Relaxed crystal structures

AlPO4 (I-42m), relaxed in r2SCAN:
{"group": "I-42m", "cell": {"a": 5.545, "c": 4.817}, "sites": [["Al", "2a", 0, 0, 0], ["P", "2b", 0, 0, 0.5], ["O", "8i", 0.1491, 0.1491, 0.288]]}

AlPO4 (P2221), relaxed in r2SCAN:
{"group": "P222_1", "cell": {"a": 7.567, "b": 4.818, "c": 4.718}, "sites": [["Al", "2a", 0.8785, 0, 0], ["P", "2b", 0.6221, 0.5, 0], ["O", "2c", 0, 0.1603, 0.25], ["O", "2d", 0.5, 0.384, 0.25], ["O", "4e", 0.7176, 0.2565, 0.8809]]}

AlPO4 (Cm), relaxed in r2SCAN:
{"group": "Cm", "cell": {"a": 7.979, "b": 5.33, "c": 4.444, "beta": 96.6}, "sites": [["Al", "2a", 0.263, 0, 0.809], ["P", "2a", -0.0098, 0, -0.023], ["O", "2a", 0.0308, 0, 0.3465], ["O", "2a", 0.2169, 0, 0.4035], ["O", "4b", 0.8798, 0.2322, 0.9047]]}

AlPO3 (R3), relaxed in r2SCAN:
{"group": "R3", "cell": {"a": 5.121, "c": 10.514}, "sites": [["Al", "3a", 0, 0, 0], ["P", "3a", 0, 0, 0.2264], ["O", "9b", 0.3089, 0.0674, 0.281]]}

AlPO4 (Cmmm), relaxed in r2SCAN:
{"group": "Cmmm", "cell": {"a": 5.782, "b": 6.213, "c": 2.684}, "sites": [["Al", "2a", 0, 0, 0], ["P", "2c", 0.5, 0, 0.5], ["O", "4i", 0, 0.3189, 0], ["O", "4h", 0.2121, 0, 0.5]]}

AlPO4 (P-1), relaxed in r2SCAN:
{"group": "P-1", "cell": {"a": 5.236, "b": 5.555, "c": 6.137, "alpha": 100.85, "beta": 105.21, "gamma": 57.66}, "sites": [["Al", "2i", 0.0623, 0.1786, 0.203], ["P", "2i", 0.793, 0.8189, 0.268], ["O", "2i", 0.9369, 0.9156, 0.1293], ["O", "2i", 0.0208, 0.2295, 0.4941], ["O", "2i", 0.4596, 0.0561, 0.2582], ["O", "2i", 0.8115, 0.5455, 0.1471]]}

AlPO4 (Cmcm), relaxed in r2SCAN:
{"group": "Cmcm", "cell": {"a": 6.101, "b": 7.13, "c": 5.719}, "sites": [["Al", "4c", 0, 0.9413, 0.25], ["P", "4c", 0, 0.3186, 0.25], ["O", "8f", 0, 0.1726, 0.0464], ["O", "8g", 0.2012, 0.44, 0.25]]}

AlPO4 (P32), relaxed in r2SCAN:
{"group": "P3_2", "cell": {"a": 4.884, "c": 11.73}, "sites": [["Al", "3a", 0.867, 0.3194, 0.191], ["P", "3a", 0.6674, 0.0867, 0.0064], ["O", "3a", 0.9801, 0.3906, 0.0428], ["O", "3a", 0.5249, 0.9734, 0.1266], ["O", "3a", 0.1209, 0.2707, 0.2781], ["O", "3a", 0.7072, 0.5229, 0.2622]]}
